Relaxed structures from a DFT study of atomic B adsorbed on Si-terminated TaSi2(10-12)

They can include metastable forms and reference structures, such as a clean host or a free molecule. Learned potentials proposed many of the starting structures, and made any amorphous part.

A slab (BSi60Ta27), relaxed in rev-vdW-DF2 with the first 45 atoms held:
88
Lattice="14.3049 0 0 -4.6427 10.6756 0 0 0 20" pbc="T T F"
Si 10.787 1.638 6
Si 6.519 2.264 6.038
Si -0.298 5.197 6
Si 9.74 5.822 6.038
Si 2.923 8.755 6
Si -1.344 9.381 6.038
Si 13.721 0.529 6.488
Si 2.636 4.087 6.488
Si 5.857 7.646 6.488
Ta 8.317 0.564 6.88
Si 4.068 1.101 6.86
Ta 11.538 4.123 6.88
Si 7.289 4.66 6.86
Ta 0.454 7.681 6.88
Si 10.509 8.218 6.86
Ta 0.257 3.004 7.31
Ta 3.478 6.563 7.31
Ta 6.698 10.121 7.31
Ta 1.67 0.107 7.74
Ta 4.891 3.665 7.74
Ta 8.112 7.224 7.74
Si 9.069 3.049 7.759
Si -2.015 6.607 7.759
Si 1.205 10.166 7.759
Si 12.182 1.921 8.132
Si 1.098 5.48 8.132
Si 4.319 9.038 8.132
Si 6.761 2.045 8.581
Si 2.493 2.671 8.62
Si 9.981 5.604 8.581
Si 5.714 6.229 8.62
Si -1.103 9.162 8.581
Si 8.935 9.788 8.62
Si 9.695 0.936 9.069
Si -1.389 4.494 9.069
Si 1.831 8.053 9.069
Si 0.042 1.508 9.442
Si 3.263 5.067 9.442
Si 6.483 8.625 9.442
Ta 4.291 0.971 9.461
Ta 7.512 4.53 9.461
Ta 10.733 8.088 9.461
Ta 10.536 3.411 9.891
Ta -0.548 6.97 9.891
Ta 2.672 10.528 9.891
Ta 11.954 0.503 10.308
Si 5.056 3.453 10.333
Ta 0.859 4.076 10.308
Si 8.273 7.052 10.316
Ta 4.091 7.629 10.308
Si -2.818 10.56 10.314
Si 8.19 2.303 10.707
Si 11.421 5.896 10.707
Si 0.309 9.449 10.697
Si 12.775 3.08 11.172
Si 1.689 6.638 11.172
Si 4.91 10.192 11.174
Si 2.702 2.464 11.268
Si 5.929 6.015 11.256
Si 9.155 9.557 11.272
Si 9.013 4.929 11.369
Si 5.659 1.393 11.725
Si -2.232 8.477 11.724
Ta 0.279 1.403 12.035
Ta 3.509 4.974 12.027
Ta 6.731 8.535 12.03
Si 10.408 1.932 12.206
Si -0.692 5.472 12.216
Si 2.513 9.052 12.198
Ta 3.331 0.235 12.386
Ta 6.632 3.843 12.416
Ta 9.738 7.289 12.446
Ta 0.041 8.028 12.83
Ta 7.915 0.908 12.865
Ta 11.082 4.497 12.866
Si 12.21 0.263 12.962
Si 1.122 3.824 12.954
Si 4.273 7.401 12.957
Si 4.175 2.695 13.248
B 8.762 5.086 13.319
Si -3.723 9.771 13.258
Si 7.21 6.368 13.375
Si 12.714 2.627 13.575
Si 1.673 6.203 13.579
Si -2.198 6.888 13.635
Si 4.877 9.734 13.584
Si 1.001 10.437 13.628
Si 8.871 3.12 13.804

A slab (BSi60Ta27), relaxed in rev-vdW-DF2 with the first 45 atoms held:
88
Lattice="14.3049 0 0 -4.6427 10.6756 0 0 0 20" pbc="T T F"
Si 10.787 1.638 6
Si 6.519 2.264 6.038
Si -0.298 5.197 6
Si 9.74 5.822 6.038
Si 2.923 8.755 6
Si -1.344 9.381 6.038
Si 13.721 0.529 6.488
Si 2.636 4.087 6.488
Si 5.857 7.646 6.488
Ta 8.317 0.564 6.88
Si 4.068 1.101 6.86
Ta 11.538 4.123 6.88
Si 7.289 4.66 6.86
Ta 0.454 7.681 6.88
Si 10.509 8.218 6.86
Ta 0.257 3.004 7.31
Ta 3.478 6.563 7.31
Ta 6.698 10.121 7.31
Ta 1.67 0.107 7.74
Ta 4.891 3.665 7.74
Ta 8.112 7.224 7.74
Si 9.069 3.049 7.759
Si -2.015 6.607 7.759
Si 1.205 10.166 7.759
Si 12.182 1.921 8.132
Si 1.098 5.48 8.132
Si 4.319 9.038 8.132
Si 6.761 2.045 8.581
Si 2.493 2.671 8.62
Si 9.981 5.604 8.581
Si 5.714 6.229 8.62
Si -1.103 9.162 8.581
Si 8.935 9.788 8.62
Si 9.695 0.936 9.069
Si -1.389 4.494 9.069
Si 1.831 8.053 9.069
Si 0.042 1.508 9.442
Si 3.263 5.067 9.442
Si 6.483 8.625 9.442
Ta 4.291 0.971 9.461
Ta 7.512 4.53 9.461
Ta 10.733 8.088 9.461
Ta 10.536 3.411 9.891
Ta -0.548 6.97 9.891
Ta 2.672 10.528 9.891
Ta 11.941 0.506 10.291
Si 5.066 3.451 10.326
Ta 0.85 4.073 10.305
Si 8.258 7 10.311
Ta 4.08 7.626 10.302
Si -2.826 10.556 10.309
Si 8.185 2.322 10.703
Si 11.394 5.887 10.694
Si 0.316 9.44 10.708
Si 2.792 2.489 10.993
Si 12.783 3.055 11.159
Si 1.698 6.612 11.196
Si 4.92 10.184 11.164
Si 5.898 6.001 11.285
Si 9.147 9.599 11.266
Si 5.663 1.33 11.683
Si 8.871 4.918 11.716
Si -2.211 8.504 11.73
Ta 6.735 8.518 12.036
Ta 0.379 1.435 12.076
Ta 3.463 4.864 12.066
Si 10.411 1.913 12.201
Si -0.739 5.522 12.16
Si 2.546 9.022 12.207
Ta 3.272 0.31 12.412
Ta 6.557 3.769 12.415
Ta 9.759 7.359 12.371
Ta 7.904 0.896 12.837
Ta 11.138 4.467 12.832
Ta 0.055 8.013 12.835
Si 12.261 0.312 12.938
Si 4.338 7.327 12.943
B 2.517 2.458 13.015
Si 1.023 3.874 13.005
Si 7.373 6.211 13.256
Si -3.727 9.747 13.28
Si 4.465 2.598 13.472
Si 12.882 2.761 13.585
Si 8.893 3.295 13.62
Si 1.642 6.182 13.625
Si -2.234 6.878 13.626
Si 4.897 9.748 13.564
Si 0.973 10.424 13.615
